Relaxed point defects in Al17O21N3 (P1)

Each is one defect in a periodic cell, named by the atoms that it adds and removes. Nearby atoms may have rearranged, and its site needn't be the most stable one. Unless it was free, the lattice is the bulk crystal's, which may come from another functional.

One O vacancy (Al34N6O41, charge +3, atomic moments summing to 0.7 μB), relaxed in r2SCAN:
81
Lattice="2.8381 -3.8657 -8.3717 5.5998 -7.9232 0.0009 -5.7124 -7.9225 -0.0019" pbc="T T T"
Al 2.866 -3.92 -8.365
Al 2.815 -11.743 -8.294
O 2.869 -5.843 -8.255
O -0.04 -13.658 -8.188
O 2.823 -13.702 -8.216
O 5.531 -13.662 -8.238
Al 1.335 -13.855 -6.987
O 7.15 -11.901 -6.973
Al 5.637 -10.874 -6.953
Al 1.382 -5.955 -7.043
Al 4.293 -5.968 -6.983
Al 2.789 -16.697 -6.895
O 1.366 -15.673 -6.893
Al 4.23 -13.863 -6.921
O -1.571 -11.874 -6.922
O 1.511 -11.872 -6.918
O 4.095 -11.858 -6.902
Al -0.026 -10.896 -6.94
Al 2.85 -8.764 -6.88
O 1.412 -7.767 -6.884
O 4.214 -15.69 -6.774
O 4.279 -7.77 -6.792
O 0.001 -5.925 -5.656
Al -0.001 -15.801 -5.623
O -0.058 -13.829 -5.628
O 2.808 -13.727 -5.628
Al 0.062 -7.896 -5.63
O 2.871 -5.802 -5.648
Al 2.748 -11.85 -5.476
O -2.801 -9.917 -5.466
O 2.846 -9.909 -5.467
O -0.072 -9.821 -5.476
O 5.587 -9.797 -5.516
Al 2.806 -3.93 -5.541
Al 1.303 -17.762 -4.199
O 4.12 -11.762 -4.167
Al 1.406 -9.836 -4.178
Al 4.215 -9.844 -4.15
N 1.314 -7.939 -4.16
Al 2.805 -6.9 -4.182
Al 0.021 -4.878 -4.157
N 1.469 -3.819 -4.247
N 1.236 -15.876 -4.144
Al 2.719 -14.838 -4.148
Al -0.009 -12.795 -4.095
O -1.546 -11.768 -4.063
N 1.455 -11.733 -4.122
Al -1.448 -9.852 -4.111
O -1.36 -7.947 -4.102
O 4.293 -7.946 -4.15
O 5.603 -9.843 -2.87
Al -0.053 -15.808 -2.781
O -2.81 -9.986 -2.768
O 2.78 -9.927 -2.775
O -0.063 -9.755 -2.774
Al 0.046 -7.771 -2.823
Al 2.593 -3.92 -2.845
Al 2.761 -11.856 -2.709
O -0.113 -13.818 -2.582
O 2.784 -13.771 -2.648
O 0.028 -5.925 -2.642
O 2.887 -5.762 -2.602
O -1.415 -4.012 -1.509
O 1.413 -11.982 -1.391
N 4.394 -7.925 -1.385
O 1.457 -3.985 -1.433
Al -0.006 -2.98 -1.406
Al 1.383 -13.801 -1.278
Al 0.54 -10.546 -1.333
Al -2.864 -8.892 -1.32
Al 2.873 -8.822 -1.334
O 1.285 -7.853 -1.323
O -4.342 -7.838 -1.331
N -1.342 -7.838 -1.305
Al 4.19 -6.149 -1.28
Al -1.426 -5.814 -1.316
Al 1.449 -5.796 -1.237
O -2.789 -6.133 -0.086
O 2.831 -6.043 -0.062
O -0.069 -13.877 -0.015
O 0.022 -5.952 -0.003

One N vacancy (Al34N5O42, charge +3), loosely relaxed in r2SCAN:
81
Lattice="2.8381 -3.8657 -8.3717 5.5998 -7.9232 0.0009 -5.7124 -7.9225 -0.0019" pbc="T T T"
Al 2.744 -11.759 -8.355
O 2.877 -9.829 -8.353
O 2.853 -13.715 -8.278
O 2.856 -5.755 -8.276
O -0.051 -13.612 -8.196
O 5.649 -13.623 -8.18
Al -2.666 -11.771 -8.167
Al -1.386 -13.905 -6.971
Al 1.364 -13.844 -7.022
O 7.218 -11.876 -6.982
Al 5.647 -10.919 -6.962
Al 1.436 -5.946 -6.987
Al 2.832 -16.694 -6.874
O 1.404 -15.681 -6.945
Al 4.242 -13.864 -6.949
O 1.525 -11.874 -6.923
O 4.103 -11.877 -6.926
Al 0.026 -10.862 -6.938
Al 2.868 -8.784 -6.876
O 1.454 -7.753 -6.868
O 4.248 -15.681 -6.804
O -1.488 -11.884 -6.842
O 4.302 -7.784 -6.768
Al 0.072 -15.833 -5.695
O 2.829 -13.731 -5.656
O 0.031 -5.901 -5.651
O -0.023 -13.871 -5.638
Al 0.084 -7.885 -5.614
O 2.892 -5.818 -5.635
Al 2.783 -11.854 -5.488
O -2.775 -9.936 -5.49
O -0.042 -9.809 -5.493
O 5.612 -9.812 -5.51
O 2.87 -9.908 -5.45
Al 2.853 -3.956 -5.436
N 1.306 -15.89 -4.236
Al 2.767 -14.818 -4.174
O 4.161 -11.759 -4.164
Al -4.232 -9.863 -4.181
Al 1.379 -9.857 -4.174
O -1.353 -7.943 -4.18
Al 0.004 -12.803 -4.129
O -1.497 -11.764 -4.137
N 1.485 -11.761 -4.144
Al -1.424 -9.845 -4.14
Al 4.227 -9.848 -4.129
N 1.299 -7.958 -4.128
Al 2.776 -6.911 -4.119
Al 0.069 -4.878 -4.115
N 1.534 -3.819 -4.141
O 4.29 -7.944 -4
Al 0.1 -15.754 -2.927
O -2.84 -9.888 -2.818
O 2.837 -9.942 -2.792
O -0.038 -9.808 -2.83
O 5.569 -9.743 -2.781
Al -0.054 -7.822 -2.791
Al 2.727 -11.873 -2.699
Al 2.729 -3.855 -2.659
O -0.15 -13.936 -2.572
O 2.714 -13.78 -2.645
O 0.015 -5.94 -2.649
O 2.865 -5.843 -2.604
O -1.55 -11.827 -1.469
O -1.454 -4.047 -1.495
O 1.319 -11.907 -1.42
Al -0.11 -10.882 -1.398
N -1.33 -7.801 -1.379
O 1.409 -4.022 -1.387
Al -0.034 -3.013 -1.384
Al 1.377 -13.733 -1.26
Al -1.516 -13.549 -1.254
Al 2.346 -9.183 -1.327
Al -2.814 -8.824 -1.334
O -4.503 -7.845 -1.329
O 1.271 -7.831 -1.329
Al -1.473 -5.9 -1.275
Al 1.429 -5.858 -1.292
O 2.912 -6.214 -0.138
O -0.102 -13.942 -0.019
O -2.907 -6.06 -0.037

One N vacancy (Al34N5O42, charge -3), loosely relaxed in r2SCAN:
81
Lattice="2.8381 -3.8657 -8.3717 5.5998 -7.9232 0.0009 -5.7124 -7.9225 -0.0019" pbc="T T T"
O 2.828 -17.744 -8.371
Al 2.808 -11.781 -8.363
O 2.806 -13.765 -8.283
O 5.62 -13.65 -8.265
Al -2.797 -11.805 -8.347
O 2.888 -9.806 -8.339
O 2.898 -5.861 -8.326
O 0.007 -13.673 -8.233
O 5.659 -10.013 -8.245
Al 4.238 -13.925 -7.071
O -1.43 -11.901 -7.092
Al 1.422 -5.97 -7.072
Al 1.352 -13.868 -7.019
Al -1.4 -13.793 -7.011
O 7.259 -11.954 -6.995
Al -0.016 -10.869 -7.004
Al 2.772 -16.709 -6.902
O 1.365 -15.67 -6.856
O 4.206 -15.737 -6.888
O 1.52 -11.876 -6.939
O 4.055 -11.932 -6.926
Al 2.913 -8.746 -6.865
O 1.447 -7.795 -6.898
O 4.303 -7.702 -6.837
Al 5.7 -11.019 -6.681
O -0.095 -6.093 -5.78
O 2.909 -5.816 -5.775
O -0.015 -13.815 -5.656
O 2.794 -13.759 -5.656
Al 0.042 -7.925 -5.655
Al -0.04 -15.758 -5.591
Al 2.789 -11.869 -5.486
O 2.847 -9.902 -5.474
O -2.765 -9.797 -5.48
O -0.043 -9.824 -5.531
O 5.476 -9.658 -5.497
Al 2.108 -4.158 -5.075
Al 0.113 -4.947 -4.266
Al 2.724 -14.852 -4.158
N 1.51 -11.734 -4.15
Al -1.456 -9.916 -4.189
Al -4.213 -9.848 -4.161
O -1.371 -7.956 -4.173
N 1.266 -7.966 -4.154
N 1.222 -15.862 -4.133
Al 0.046 -12.794 -4.12
O -1.376 -11.755 -4.088
O 4.104 -11.763 -4.134
Al 1.393 -9.841 -4.135
Al 4.211 -9.788 -4.141
O 4.243 -7.858 -4.14
Al 2.536 -6.621 -4.129
O 5.609 -9.845 -2.866
Al -0.089 -15.733 -2.78
O 2.845 -9.887 -2.799
O -0.042 -9.817 -2.839
Al -0.027 -7.834 -2.778
O 2.775 -13.76 -2.668
Al -2.858 -11.835 -2.692
Al 2.757 -11.815 -2.69
O -2.742 -9.869 -2.749
O 0.001 -13.853 -2.645
O -0.04 -5.942 -2.633
O 2.871 -5.905 -2.441
O -1.429 -4.027 -1.484
O 1.43 -4.028 -1.474
O -1.471 -11.988 -1.422
O 1.379 -11.926 -1.439
Al -0.072 -10.941 -1.427
O -4.3 -7.808 -1.355
N -1.276 -7.796 -1.353
Al 0.003 -3.019 -1.441
Al 1.398 -13.762 -1.294
Al -2.771 -8.796 -1.314
Al 2.885 -8.769 -1.338
O 1.323 -7.823 -1.312
N 4.42 -7.834 -1.348
Al -1.431 -5.889 -1.312
Al 1.497 -5.853 -1.183
Al 4.195 -5.946 -1.169
O -2.826 -5.999 -0.069

One N vacancy (Al34N5O42, charge +1), loosely relaxed in r2SCAN:
81
Lattice="2.8381 -3.8657 -8.3717 5.5998 -7.9232 0.0009 -5.7124 -7.9225 -0.0019" pbc="T T T"
Al 2.787 -11.79 -8.369
O 2.867 -9.827 -8.353
O 2.813 -13.74 -8.256
O 2.849 -5.815 -8.271
Al 2.839 -3.879 -8.347
O -0.046 -13.622 -8.199
O 5.642 -13.602 -8.211
Al -1.412 -13.872 -6.995
Al 1.353 -13.855 -7.012
Al 4.248 -13.866 -7.011
Al -0.027 -10.891 -6.959
Al 5.621 -10.89 -6.952
Al 1.405 -5.951 -7.004
Al 2.807 -16.697 -6.889
O 1.378 -15.682 -6.875
O -1.576 -11.883 -6.926
O 1.509 -11.88 -6.919
O 4.087 -11.878 -6.923
O 7.164 -11.874 -6.949
Al 2.856 -8.782 -6.877
O 1.432 -7.763 -6.863
O 4.232 -15.684 -6.807
O 4.28 -7.763 -6.765
O 0.013 -5.913 -5.659
Al 0.02 -15.809 -5.62
O -0.046 -13.838 -5.637
O 2.816 -13.738 -5.644
Al 0.06 -7.895 -5.611
O 2.87 -5.811 -5.645
Al 2.769 -11.865 -5.478
O -2.793 -9.915 -5.48
O 2.862 -9.914 -5.456
O -0.057 -9.824 -5.503
O 5.598 -9.812 -5.496
Al 2.832 -3.936 -5.484
N 1.246 -15.886 -4.153
Al 2.732 -14.833 -4.153
O -1.498 -11.768 -4.176
O 4.164 -11.766 -4.172
O -1.363 -7.949 -4.174
Al 0.014 -12.799 -4.108
N 1.494 -11.75 -4.119
Al -4.252 -9.858 -4.141
Al -1.428 -9.85 -4.142
Al 1.395 -9.852 -4.123
Al 4.217 -9.865 -4.13
N 1.294 -7.959 -4.143
O 4.288 -7.95 -4.088
Al 2.772 -6.909 -4.149
Al 0.072 -4.881 -4.122
N 1.545 -3.825 -4.141
Al -0.028 -15.78 -2.797
O -2.823 -9.906 -2.804
O 2.86 -9.904 -2.777
O -0.056 -9.822 -2.844
O 5.584 -9.8 -2.806
Al -0.008 -7.847 -2.766
O 0.024 -5.946 -2.653
Al 2.769 -3.882 -2.661
O -0.106 -13.913 -2.612
O 2.741 -13.776 -2.642
Al 2.717 -11.824 -2.635
O 2.854 -5.856 -2.626
O -1.49 -11.911 -1.495
O -1.434 -4.059 -1.487
O 1.337 -11.954 -1.398
Al -0.058 -10.897 -1.396
N -1.296 -7.816 -1.377
O 1.425 -4.023 -1.399
Al -0.02 -3.03 -1.39
Al 1.38 -13.771 -1.264
Al -1.508 -13.708 -1.278
Al -2.803 -8.816 -1.33
Al 2.923 -8.76 -1.324
O -4.413 -7.847 -1.326
O 1.338 -7.816 -1.324
Al -1.468 -5.916 -1.285
Al 1.431 -5.855 -1.277
O 2.847 -6.101 -0.073
O -0.088 -13.917 -0.009
O -2.881 -6.063 -0.042

One N vacancy (Al34N5O42, charge -1), loosely relaxed in r2SCAN:
81
Lattice="2.8381 -3.8657 -8.3717 5.5998 -7.9232 0.0009 -5.7124 -7.9225 -0.0019" pbc="T T T"
O 2.887 -9.799 -8.361
O 2.804 -13.757 -8.279
Al -2.856 -11.775 -8.324
O 2.851 -5.831 -8.254
O -0.026 -13.647 -8.198
O 5.619 -13.642 -8.246
Al 4.227 -13.943 -7.069
Al 1.347 -13.87 -7.009
Al -1.415 -13.804 -6.969
O -1.511 -11.892 -7.015
Al -0.036 -10.888 -6.983
Al 5.617 -10.894 -6.954
Al 1.385 -5.953 -7.014
Al 2.77 -16.73 -6.894
O 4.202 -15.753 -6.865
O 1.363 -15.688 -6.851
O 1.519 -11.877 -6.938
O 4.081 -11.896 -6.945
O 7.155 -11.874 -6.896
Al 2.89 -8.765 -6.885
O 1.449 -7.778 -6.875
O 4.292 -7.729 -6.78
O -0.093 -6.071 -5.768
O 2.803 -13.758 -5.669
Al 0.043 -7.931 -5.651
Al 0.004 -15.811 -5.593
O -0.03 -13.835 -5.638
O 2.882 -5.795 -5.64
Al 2.784 -11.877 -5.498
O -2.795 -9.896 -5.478
O 2.885 -9.919 -5.482
O -0.043 -9.834 -5.517
O 5.618 -9.833 -5.487
Al 2.379 -4.021 -5.131
Al 2.734 -14.839 -4.156
O -1.492 -11.779 -4.158
N 1.505 -11.753 -4.153
O 4.155 -11.791 -4.18
Al -1.43 -9.894 -4.18
O -1.36 -7.962 -4.186
N 1.286 -7.978 -4.154
O 4.285 -7.945 -4.152
Al 2.738 -6.882 -4.151
Al 0.117 -4.996 -4.245
N 1.235 -15.864 -4.119
Al 0.019 -12.79 -4.127
Al 1.411 -9.863 -4.14
Al 4.253 -9.878 -4.149
Al -4.143 -9.801 -4.024
O -0.035 -9.837 -2.855
Al -0.071 -15.75 -2.751
O 2.865 -9.92 -2.812
O 5.624 -9.852 -2.844
Al -0.019 -7.855 -2.772
O -0.04 -13.854 -2.652
O 2.77 -13.766 -2.658
Al 2.747 -11.837 -2.685
O -2.694 -9.792 -2.7
O 2.82 -5.787 -2.658
Al -2.871 -11.686 -2.607
O 0 -5.957 -2.639
O -1.471 -11.956 -1.452
O -1.432 -4.039 -1.489
O 1.411 -3.992 -1.476
O 1.373 -11.933 -1.431
Al -0.058 -10.927 -1.415
Al 2.871 -8.811 -1.352
N -1.268 -7.785 -1.355
N 4.369 -7.809 -1.36
Al -0.029 -3 -1.391
Al -1.519 -13.824 -1.286
Al 1.385 -13.759 -1.272
Al -2.775 -8.746 -1.259
O -4.336 -7.806 -1.323
O 1.336 -7.825 -1.335
Al -1.443 -5.894 -1.296
Al 1.438 -5.831 -1.307
O -2.845 -6.028 -0.053
O -0.05 -13.879 -0.003
Al -0.031 -7.907 -0.001
O 2.788 -6.036 -0.039

One N vacancy (Al34N5O42, charge -2, atomic moments summing to 0.4 μB), loosely relaxed in r2SCAN:
81
Lattice="2.8381 -3.8657 -8.3717 5.5998 -7.9232 0.0009 -5.7124 -7.9225 -0.0019" pbc="T T T"
O 2.811 -17.741 -8.368
Al 2.806 -11.779 -8.366
O 2.814 -13.758 -8.28
O 5.626 -13.643 -8.252
Al -2.825 -11.786 -8.326
O 5.638 -9.945 -8.328
O 2.886 -9.807 -8.345
O 2.872 -5.841 -8.299
O -0.001 -13.669 -8.228
Al 4.239 -13.923 -7.064
O -1.459 -11.898 -7.072
Al 1.354 -13.867 -7.016
Al -1.397 -13.8 -7.007
Al -0.022 -10.877 -6.998
Al 1.413 -5.963 -7.045
Al 2.781 -16.709 -6.897
O 1.369 -15.675 -6.855
O 4.215 -15.733 -6.872
O 1.524 -11.876 -6.94
O 4.077 -11.909 -6.934
O 7.194 -11.91 -6.914
Al 2.903 -8.754 -6.872
O 1.448 -7.785 -6.881
Al 5.647 -10.936 -6.847
O 4.303 -7.719 -6.823
O -0.088 -6.057 -5.767
O -0.019 -13.821 -5.655
O 2.802 -13.757 -5.664
O 2.925 -5.809 -5.746
Al -0.023 -15.778 -5.599
Al 0.044 -7.92 -5.647
Al 2.795 -11.876 -5.487
O 2.865 -9.914 -5.477
O -2.771 -9.821 -5.479
O -0.045 -9.832 -5.525
O 5.535 -9.733 -5.505
Al 2.245 -4.139 -5.06
Al 2.722 -14.846 -4.159
O 4.152 -11.782 -4.16
N 1.505 -11.748 -4.153
Al -1.452 -9.904 -4.194
O -1.369 -7.954 -4.175
Al 0.179 -5.004 -4.214
N 1.219 -15.862 -4.13
Al 0.02 -12.792 -4.128
O -1.476 -11.781 -4.136
Al 1.397 -9.856 -4.14
Al -4.197 -9.83 -4.124
Al 4.227 -9.827 -4.146
N 1.268 -7.981 -4.149
O 4.241 -7.886 -4.146
Al 2.605 -6.721 -4.146
O -0.052 -9.841 -2.852
O 5.603 -9.833 -2.856
Al -0.091 -15.739 -2.768
O 2.852 -9.909 -2.806
Al -0.027 -7.854 -2.772
O 2.777 -13.764 -2.665
Al 2.757 -11.831 -2.69
O -2.739 -9.856 -2.738
O -0.022 -13.849 -2.648
Al -2.862 -11.773 -2.624
O -0.017 -5.957 -2.611
O 2.868 -5.854 -2.513
O -1.43 -4.035 -1.487
O 1.413 -4.008 -1.477
O -1.465 -11.968 -1.429
O 1.38 -11.931 -1.435
Al -0.057 -10.934 -1.415
N -1.277 -7.801 -1.353
Al -0.02 -3.002 -1.423
Al 1.392 -13.763 -1.288
Al -2.78 -8.781 -1.301
Al 2.881 -8.793 -1.348
O -4.319 -7.805 -1.345
O 1.329 -7.831 -1.32
N 4.395 -7.821 -1.34
Al -1.438 -5.895 -1.3
Al 4.2 -5.924 -1.218
Al 1.463 -5.846 -1.247
O -2.834 -6.01 -0.063

One interstitial O atom (Al34N6O43, charge -2), loosely relaxed in r2SCAN:
83
Lattice="2.8381 -3.8657 -8.3717 5.5998 -7.9232 0.0009 -5.7124 -7.9225 -0.0019" pbc="T T T"
Al 2.832 -11.767 -8.354
O 2.864 -13.674 -8.275
O 2.86 -9.812 -8.334
O 5.617 -13.684 -8.186
O -0.034 -13.591 -8.207
O 2.899 -5.881 -8.243
O 1.541 -15.414 -7.02
Al -1.371 -13.9 -6.973
Al 4.238 -13.885 -6.976
Al 1.352 -13.709 -7.001
Al 1.421 -5.957 -6.996
Al 2.741 -16.767 -6.869
O 7.2 -12.016 -6.939
O -1.545 -11.906 -6.937
O 4.118 -11.868 -6.907
O 1.533 -11.834 -6.914
Al -0.032 -10.867 -6.934
Al 5.72 -10.796 -6.905
Al 2.892 -8.8 -6.826
O 1.462 -7.772 -6.816
O 4.355 -7.805 -6.8
O 4.213 -15.712 -6.748
O 1.226 -17.548 -6.441
Al 0.223 -16.061 -5.918
O -0.017 -13.772 -5.677
O 2.852 -13.696 -5.606
Al 0.05 -7.909 -5.58
O 0.011 -5.932 -5.624
O 2.912 -5.852 -5.624
Al -2.817 -11.878 -5.491
O 0.008 -9.831 -5.461
Al 2.804 -11.835 -5.445
O -2.495 -9.996 -5.392
O 2.749 -9.918 -5.414
O 5.189 -9.938 -5.337
Al 6.998 -9.901 -4.443
N 1.21 -15.94 -4.247
Al 2.705 -14.869 -4.173
N 1.554 -3.824 -4.184
Al 0.032 -12.848 -4.116
O -1.471 -11.842 -4.119
N 1.485 -11.776 -4.111
O 4.1 -11.822 -4.069
Al 1.371 -9.878 -4.105
O -1.361 -7.952 -4.113
N 1.265 -7.968 -4.103
Al 2.753 -6.918 -4.115
Al 0.055 -4.858 -4.116
Al -1.392 -9.897 -4.041
Al 4.117 -9.814 -3.995
O 4.176 -7.959 -4.032
Al -0.09 -15.817 -2.814
O -0.04 -9.854 -2.785
O 5.56 -9.841 -2.794
O -0.026 -13.922 -2.668
O -2.757 -9.947 -2.75
O 2.777 -9.946 -2.719
Al -0.019 -7.839 -2.737
O 2.798 -5.825 -2.654
Al 2.782 -3.89 -2.665
O 2.747 -13.81 -2.636
Al 2.706 -11.867 -2.638
O 0.015 -5.93 -2.64
O -1.481 -12.006 -1.48
O 1.35 -11.977 -1.386
O -4.331 -7.86 -1.358
N 4.362 -7.844 -1.356
O -1.445 -4.066 -1.45
O 1.41 -4.014 -1.427
Al -0.025 -3.017 -1.392
Al 1.37 -13.814 -1.278
Al -0.079 -10.961 -1.327
Al -2.787 -8.821 -1.345
Al 2.845 -8.813 -1.275
N -1.286 -7.803 -1.345
O 1.312 -7.825 -1.327
Al -1.471 -5.916 -1.255
Al 4.184 -5.943 -1.276
Al 1.424 -5.837 -1.291
O 2.736 -6.089 -0.105
O 0.01 -13.924 -0.034
O -2.866 -6.051 -0.023
Al 0.01 -0.037 -0.002

One interstitial O atom (Al34N6O43, charge -1, atomic moments summing to 0.7 μB), loosely relaxed in r2SCAN:
83
Lattice="2.8381 -3.8657 -8.3717 5.5998 -7.9232 0.0009 -5.7124 -7.9225 -0.0019" pbc="T T T"
Al 2.824 -11.761 -8.351
O 2.872 -13.658 -8.274
Al -2.821 -11.837 -8.335
O 2.883 -9.816 -8.337
O 5.615 -13.695 -8.173
O -0.042 -13.583 -8.21
O 2.899 -5.879 -8.233
O 1.562 -15.392 -7.031
Al -1.365 -13.912 -6.963
Al 4.234 -13.893 -6.967
Al 1.352 -13.695 -7.005
Al 1.42 -5.972 -6.985
Al 2.737 -16.766 -6.891
O 7.203 -12.027 -6.942
O -1.536 -11.905 -6.926
O 4.131 -11.854 -6.899
O 1.539 -11.824 -6.911
Al -0.025 -10.866 -6.934
Al 5.727 -10.819 -6.88
O 4.212 -15.722 -6.757
Al 2.894 -8.809 -6.824
O 1.467 -7.782 -6.817
O 4.365 -7.824 -6.783
O 1.208 -17.535 -6.526
Al 0.255 -16.069 -5.943
O -0.014 -13.777 -5.675
O 2.864 -13.685 -5.608
Al 0.048 -7.914 -5.586
O 0.012 -5.937 -5.62
O 2.917 -5.857 -5.618
Al -2.823 -11.883 -5.486
O -0.001 -9.833 -5.463
Al 2.811 -11.829 -5.442
O -2.527 -9.995 -5.399
O 2.773 -9.912 -5.399
O 5.245 -9.927 -5.281
Al 7.031 -9.894 -4.422
N 1.238 -15.933 -4.275
Al 2.726 -14.853 -4.187
N 1.538 -3.822 -4.176
Al 0.028 -12.833 -4.129
O -1.482 -11.835 -4.122
N 1.486 -11.773 -4.112
O 4.103 -11.81 -4.057
Al -1.398 -9.891 -4.059
Al 1.362 -9.879 -4.107
O -1.363 -7.955 -4.123
N 1.263 -7.972 -4.104
Al 2.742 -6.919 -4.116
Al 0.046 -4.863 -4.115
Al 4.12 -9.818 -3.979
O 4.172 -7.954 -3.938
Al -0.009 -15.786 -2.877
O -2.795 -9.933 -2.777
O -0.055 -9.85 -2.79
O -0.05 -13.924 -2.669
O 2.768 -9.953 -2.712
O 5.52 -9.775 -2.708
Al -0.037 -7.846 -2.747
O 2.812 -5.822 -2.661
Al 2.771 -3.882 -2.668
O 2.739 -13.811 -2.638
Al 2.702 -11.871 -2.637
O 0.012 -5.936 -2.642
O -1.49 -11.968 -1.487
O 1.338 -11.975 -1.388
Al -2.798 -8.82 -1.351
O -4.371 -7.863 -1.374
O -1.446 -4.071 -1.446
O 1.42 -4.031 -1.412
Al -0.021 -3.038 -1.366
Al -1.491 -13.791 -1.333
Al 1.383 -13.803 -1.274
Al -0.078 -10.938 -1.325
Al 2.754 -8.866 -1.267
N 4.292 -7.853 -1.291
N -1.298 -7.804 -1.347
O 1.288 -7.83 -1.338
Al -1.469 -5.918 -1.258
Al 1.426 -5.858 -1.315
O 2.802 -6.207 -0.171
O -0.004 -13.946 -0.069
O -2.87 -6.057 -0.027

One interstitial N atom (Al34N7O42, charge +3), loosely relaxed in r2SCAN:
83
Lattice="2.8381 -3.8657 -8.3717 5.5998 -7.9232 0.0009 -5.7124 -7.9225 -0.0019" pbc="T T T"
Al 8.399 -11.797 -8.361
O 2.791 -13.736 -8.275
Al 2.757 -11.788 -8.313
O 0.006 -9.836 -8.29
O 2.84 -9.835 -8.323
O -0.069 -13.642 -8.21
O 5.616 -13.647 -8.187
O 2.833 -5.827 -8.216
Al 1.329 -13.888 -7.04
Al 4.215 -13.865 -7.032
Al 4.296 -5.973 -7.011
Al 1.401 -5.928 -6.969
Al 2.737 -16.719 -6.906
O 1.344 -15.695 -6.888
O 4.148 -15.694 -6.902
O -1.575 -11.862 -6.945
O 1.51 -11.911 -6.875
O 4.083 -11.897 -6.914
O 7.162 -11.903 -6.893
Al -0.017 -10.932 -6.943
Al 5.627 -10.912 -6.942
Al 2.883 -8.786 -6.849
O 4.289 -7.777 -6.789
O 1.438 -7.763 -6.743
Al -0.117 -7.941 -5.806
O -0.047 -13.857 -5.669
O 2.846 -13.784 -5.652
Al 0.027 -15.865 -5.638
O 0.02 -5.983 -5.622
O 2.998 -5.787 -5.55
Al 2.834 -11.931 -5.485
Al -2.863 -11.837 -5.483
O -2.77 -9.898 -5.477
O 5.609 -9.858 -5.49
O 0.016 -9.795 -5.461
O 2.805 -9.908 -5.407
N 1.266 -7.834 -4.35
Al 0.076 -12.773 -4.22
O 4.189 -11.791 -4.16
O -1.414 -11.734 -4.234
O 4.393 -8.024 -4.21
O -1.288 -7.948 -4.168
N 1.264 -15.903 -4.13
Al 2.717 -14.821 -4.129
N 1.577 -11.888 -4.13
Al 1.382 -10.13 -4.147
Al -4.263 -9.868 -4.13
Al -1.45 -9.864 -4.14
Al 4.243 -9.892 -4.127
Al 0.118 -4.885 -4.097
N 1.588 -3.818 -4.107
Al 3.686 -6.392 -3.956
N 2.137 -7.686 -3.65
O -0.426 -13.92 -2.968
O 0.024 -9.752 -2.882
O -2.784 -9.895 -2.781
O 2.782 -9.921 -2.821
O 5.599 -9.843 -2.804
Al -0.044 -15.823 -2.745
O 0.025 -6.02 -2.664
O 2.75 -13.799 -2.58
Al 2.748 -11.887 -2.632
Al -0.247 -7.86 -2.589
O 2.79 -5.724 -2.549
Al 2.713 -3.835 -2.545
O 1.312 -11.996 -1.456
O -1.491 -11.932 -1.478
O -1.451 -4.054 -1.456
Al -0.073 -10.928 -1.387
O 1.252 -7.849 -1.352
N 4.329 -7.802 -1.387
Al -0.057 -2.998 -1.351
Al -2.869 -8.816 -1.306
Al 2.837 -8.821 -1.314
O -4.371 -7.757 -1.315
N -1.401 -7.794 -1.25
O 1.359 -4.003 -1.346
Al -1.475 -5.881 -1.196
Al 4.144 -5.875 -1.208
Al 1.411 -5.829 -1.226
Al 1.457 -13.765 -1.112
O -0.065 -13.876 -0.019
O 2.762 -6.059 0

One interstitial N atom (Al34N7O42, charge -3), loosely relaxed in r2SCAN:
83
Lattice="2.8381 -3.8657 -8.3717 5.5998 -7.9232 0.0009 -5.7124 -7.9225 -0.0019" pbc="T T T"
O 2.922 -13.696 -8.32
O 2.925 -5.865 -8.257
N 3.206 -17.82 -8.242
O -0.025 -13.627 -8.235
O 5.671 -13.642 -8.228
Al -0.75 -10.356 -7.164
O 1.117 -17.348 -7.092
Al -1.344 -13.885 -6.957
Al 4.278 -13.849 -7
Al 1.334 -13.598 -7.031
O 1.706 -11.869 -6.962
Al 1.45 -5.94 -7.029
Al 2.734 -16.661 -6.864
O -1.563 -11.958 -6.902
O 7.201 -11.983 -6.911
O 4.208 -11.868 -6.915
Al 5.73 -10.806 -6.928
Al 2.917 -8.804 -6.932
O 1.5 -7.76 -6.868
O 4.282 -15.687 -6.769
O 1.666 -15.252 -6.814
O 4.393 -7.807 -6.806
Al 0.291 -16.051 -5.923
O -0.003 -13.739 -5.686
O 0.085 -5.929 -5.652
O -0.1 -9.788 -5.558
Al 0.096 -7.873 -5.61
O 2.918 -5.859 -5.641
O 3.032 -13.655 -5.545
Al 2.852 -11.817 -5.523
O 2.886 -9.879 -5.479
Al 2.841 -3.968 -5.484
O -2.687 -9.958 -5.415
O 5.498 -9.907 -5.325
N 1.268 -15.941 -4.24
Al 2.742 -14.833 -4.201
Al 0.087 -12.774 -4.178
N 1.554 -11.715 -4.177
Al 1.406 -9.869 -4.194
O -1.352 -7.971 -4.156
N 1.292 -7.995 -4.164
Al 0.075 -4.853 -4.156
O -1.47 -11.804 -4.136
O 4.181 -11.729 -4.127
Al -1.418 -9.882 -4.122
Al 4.22 -9.792 -4.075
O 4.243 -7.944 -4.056
Al 2.784 -6.932 -4.143
N 1.57 -3.835 -4.136
Al 1.441 -1.968 -4.08
O -0.053 -9.883 -2.865
Al -0.067 -15.679 -2.813
O 0.165 -13.861 -2.782
O -2.772 -9.973 -2.769
O 2.868 -9.886 -2.777
O 5.624 -9.801 -2.772
Al -0.009 -7.902 -2.789
O 2.837 -13.755 -2.711
Al -2.857 -11.913 -2.665
Al 2.785 -11.803 -2.701
O 0.009 -5.961 -2.718
O 2.738 -5.84 -2.742
O 1.434 -11.898 -1.469
O -1.367 -4.04 -1.526
Al 1.436 -13.742 -1.381
O -1.433 -12.056 -1.394
Al -0.024 -10.952 -1.373
O -4.27 -7.885 -1.412
O 1.289 -7.906 -1.434
N -1.262 -7.83 -1.412
Al 1.41 -5.882 -1.433
O 1.456 -4.038 -1.43
Al 0.039 -3.016 -1.393
Al -2.754 -8.818 -1.345
Al 2.899 -8.737 -1.311
N 4.415 -7.712 -1.321
Al -1.411 -5.921 -1.346
Al -1.481 -13.779 -0.659
O 2.531 -6.284 -0.18
O -2.725 -5.961 -0.163
O 0.027 -5.945 -0.06
Al -5.611 -7.939 -0.024
Al 0.005 -7.9 -0.022
